Relaxed point defects in CdBe4Te5 (I-4m2)

Each is one defect in a periodic cell, named by the atoms that it adds and removes. Nearby atoms may have rearranged, and its site needn't be the most stable one. Unless it was free, the lattice is the bulk crystal's, which may come from another functional.

One interstitial H atom (Be36Cd9HTe45, charge +1), loosely relaxed in r2SCAN+rVV10:
91
Lattice="12.2221 0 0 0 12.2221 0 6.111 6.111 14.8053" pbc="T T T"
Cd 4.087 4.041 0.027
Cd 8.083 4.045 0.025
Cd 4.087 12.186 0.003
Cd 8.118 12.192 0.001
H 12.222 3.562 1.604
Te 4.065 1.996 1.901
Te 8.139 2.004 1.897
Te 4.068 6.094 1.882
Te 8.12 6.093 1.878
Te 12.203 6.151 1.89
Te 4.066 10.155 1.888
Te 8.131 10.158 1.887
Te 12.206 10.265 1.885
Te 12.212 1.903 2.001
Be 2.056 6.082 3.239
Be 10.133 6.082 3.24
Be 2.039 10.161 3.239
Be 6.099 10.158 3.248
Be 10.156 10.165 3.242
Be 2.094 1.988 3.327
Be 6.104 2.007 3.26
Be 10.11 1.991 3.324
Be 6.096 6.089 3.25
Te 2.03 4.054 4.638
Te 6.099 4.051 4.632
Te 10.169 4.054 4.639
Te 2.019 8.121 4.621
Te 6.098 8.124 4.633
Te 10.177 8.121 4.619
Te 6.101 12.192 4.641
Te 2.041 12.173 4.664
Te 10.161 12.178 4.665
Be 4.074 4.054 6.026
Be 8.123 4.054 6.024
Be 12.21 4.055 6.019
Be 4.063 8.123 6.014
Be 8.133 8.124 6.012
Be 12.208 8.12 6.011
Be 4.081 12.192 6.042
Be 8.119 12.192 6.04
Be 12.211 12.192 6.034
Te 4.058 6.09 7.399
Te 8.134 6.09 7.396
Te 12.204 6.088 7.392
Te 4.061 10.152 7.406
Te 8.134 10.153 7.404
Te 12.207 10.153 7.397
Te 4.064 14.24 7.403
Te 8.131 14.24 7.4
Te 12.204 14.243 7.388
Be 6.097 6.088 8.776
Be 10.17 6.089 8.776
Be 14.24 6.087 8.774
Be 6.097 10.162 8.782
Be 10.172 10.165 8.778
Be 14.241 10.166 8.776
Be 6.098 14.243 8.786
Be 10.172 14.251 8.771
Be 14.239 14.253 8.768
Te 10.18 12.215 10.145
Te 14.224 12.218 10.14
Te 6.092 8.126 10.16
Te 10.177 8.128 10.156
Te 14.235 8.127 10.151
Te 6.094 12.2 10.167
Te 6.097 16.28 10.167
Te 10.171 16.279 10.162
Te 14.242 16.28 10.163
Be 8.13 8.109 11.519
Be 16.277 8.11 11.518
Be 8.154 12.214 11.521
Be 16.25 12.217 11.516
Be 8.135 16.275 11.545
Be 16.281 16.275 11.544
Be 12.207 8.125 11.554
Be 12.203 12.208 11.55
Be 12.207 16.279 11.55
Te 8.173 6.098 12.895
Te 12.212 6.092 12.906
Te 16.245 6.099 12.893
Te 8.22 10.158 12.864
Te 12.196 10.162 12.904
Te 16.171 10.161 12.858
Te 8.139 14.238 12.904
Te 12.205 14.242 12.901
Te 16.275 14.238 12.904
Cd 6.083 10.709 14.422
Cd 6.099 6.108 14.684
Cd 10.182 14.242 14.793
Cd 14.234 14.245 14.791
Cd 18.318 14.352 14.785

One interstitial H atom (Be36Cd9HTe45, charge -1), loosely relaxed in r2SCAN+rVV10:
91
Lattice="12.2221 0 0 0 12.2221 0 6.111 6.111 14.8053" pbc="T T T"
Cd 8.147 0.043 0.029
Cd 12.205 0.042 0.031
Cd 8.147 4.019 0.029
Cd 12.205 4.024 0.031
Cd 4.064 4.063 0.017
Cd 4.066 8.143 0.015
Cd 4.067 12.225 0.019
H 10.168 8.141 1.831
Te 4.067 2.034 1.911
Te 12.196 2.038 1.947
Te 4.062 6.102 1.908
Te 8.059 6.099 1.86
Te 12.29 6.092 1.862
Te 4.06 10.181 1.908
Te 8.059 10.187 1.86
Te 12.288 10.188 1.866
Te 8.167 2.03 1.951
Be 10.175 6.966 2.662
Be 10.172 9.311 2.66
Be 2.026 2.033 3.265
Be 6.109 2.033 3.263
Be 2.038 6.096 3.278
Be 6.089 6.095 3.275
Be 2.037 10.189 3.281
Be 6.087 10.19 3.274
Be 10.183 2.029 3.426
Te 10.176 4.103 4.636
Te 10.178 12.179 4.64
Te 2.022 4.064 4.665
Te 6.109 4.063 4.667
Te 2.039 8.142 4.657
Te 6.091 8.143 4.651
Te 2.025 12.224 4.666
Te 6.107 12.224 4.662
Te 10.174 8.139 4.76
Be 4.066 4.064 6.034
Be 8.2 4.052 6.022
Be 12.154 4.05 6.02
Be 4.068 8.148 6.047
Be 4.067 12.227 6.036
Be 8.197 12.242 6.019
Be 12.157 12.239 6.021
Be 8.103 8.146 6.055
Be 12.248 8.144 6.055
Te 4.067 6.107 7.423
Te 8.125 6.103 7.423
Te 12.23 6.102 7.422
Te 4.065 10.187 7.427
Te 8.129 10.192 7.421
Te 12.224 10.187 7.421
Te 4.067 14.257 7.432
Te 8.131 14.258 7.436
Te 12.224 14.255 7.433
Be 6.101 6.109 8.811
Be 10.177 6.125 8.777
Be 14.255 6.106 8.81
Be 6.104 10.19 8.808
Be 10.176 10.171 8.782
Be 14.25 10.191 8.809
Be 6.109 14.258 8.81
Be 10.178 14.26 8.789
Be 14.246 14.258 8.81
Te 10.173 8.147 10.182
Te 14.251 8.149 10.191
Te 6.097 8.151 10.194
Te 6.09 12.222 10.2
Te 10.174 12.203 10.16
Te 14.266 12.224 10.201
Te 6.09 16.296 10.199
Te 10.173 16.32 10.158
Te 14.265 16.294 10.201
Be 12.203 12.202 11.547
Be 12.202 16.317 11.547
Be 8.142 8.15 11.578
Be 12.206 8.149 11.575
Be 16.285 8.152 11.585
Be 8.148 12.201 11.552
Be 16.289 12.249 11.618
Be 8.148 16.316 11.553
Be 16.289 16.273 11.618
Te 12.152 14.259 12.848
Te 8.138 6.115 12.935
Te 12.215 6.115 12.932
Te 16.287 6.116 12.94
Te 8.132 10.181 12.937
Te 12.213 10.183 12.932
Te 16.292 10.185 12.942
Te 8.196 14.257 12.852
Te 16.285 14.26 13.014
Cd 6.252 14.254 14.789
Cd 14.099 14.256 14.783

One interstitial H atom (Be36Cd9HTe45, atomic moments summing to 0.6 μB), loosely relaxed in r2SCAN+rVV10:
91
Lattice="12.2221 0 0 0 12.2221 0 6.111 6.111 14.8053" pbc="T T T"
Cd 8.141 0.018 0.005
Cd 12.206 0.018 0.009
Cd 8.141 4.034 0.005
Cd 12.203 4.038 0.009
Cd 4.066 4.065 0.018
Cd 4.069 8.142 0.016
Cd 4.066 12.219 0.019
H 10.173 8.145 1.833
Te 4.068 2.03 1.907
Te 8.14 2.024 1.914
Te 12.217 2.024 1.918
Te 4.07 6.103 1.91
Te 8.071 6.08 1.888
Te 12.286 6.084 1.89
Te 4.064 10.18 1.91
Te 8.063 10.189 1.877
Te 12.292 10.189 1.884
Be 10.177 6.979 2.66
Be 10.176 9.313 2.662
Be 2.036 2.035 3.267
Be 6.103 2.03 3.264
Be 10.179 2.029 3.295
Be 2.053 6.103 3.285
Be 6.085 6.101 3.286
Be 2.051 10.19 3.287
Be 6.083 10.188 3.283
Te 10.175 4.029 4.669
Te 2.034 4.065 4.665
Te 6.099 4.06 4.663
Te 2.04 8.144 4.661
Te 6.09 8.145 4.661
Te 2.03 12.227 4.664
Te 6.098 12.224 4.663
Te 10.177 12.233 4.656
Te 10.18 8.133 4.778
Be 4.068 4.067 6.046
Be 8.163 4.064 6.029
Be 12.192 4.066 6.027
Be 4.065 12.228 6.044
Be 8.172 12.236 6.022
Be 12.181 12.238 6.023
Be 4.066 8.147 6.054
Be 8.096 8.148 6.062
Be 12.261 8.149 6.066
Te 4.067 6.107 7.428
Te 8.125 6.105 7.43
Te 12.23 6.102 7.431
Te 4.066 10.186 7.427
Te 8.123 10.193 7.424
Te 12.225 10.193 7.428
Te 4.064 14.258 7.433
Te 8.134 14.258 7.43
Te 12.216 14.258 7.43
Be 6.096 6.103 8.817
Be 10.177 6.126 8.785
Be 14.26 6.105 8.816
Be 6.096 10.196 8.814
Be 10.173 10.175 8.781
Be 14.257 10.195 8.812
Be 6.105 14.263 8.809
Be 10.176 14.263 8.793
Be 14.247 14.262 8.809
Te 6.096 8.148 10.189
Te 14.249 8.15 10.188
Te 10.173 8.151 10.18
Te 6.094 12.23 10.2
Te 10.175 12.204 10.157
Te 14.258 12.226 10.199
Te 6.091 16.291 10.204
Te 10.173 16.316 10.159
Te 14.261 16.291 10.201
Be 12.202 12.207 11.55
Be 12.202 16.315 11.55
Be 12.208 8.149 11.573
Be 8.138 8.153 11.575
Be 16.282 8.152 11.579
Be 8.148 12.209 11.552
Be 16.286 12.254 11.609
Be 8.148 16.316 11.555
Be 16.285 16.271 11.616
Te 8.134 6.116 12.931
Te 12.213 6.113 12.927
Te 16.286 6.112 12.933
Te 8.137 10.186 12.931
Te 12.215 10.183 12.927
Te 16.28 10.189 12.931
Te 8.185 14.259 12.862
Te 12.164 14.259 12.855
Te 16.286 14.256 13.017
Cd 6.244 14.249 14.792
Cd 14.104 14.245 14.788
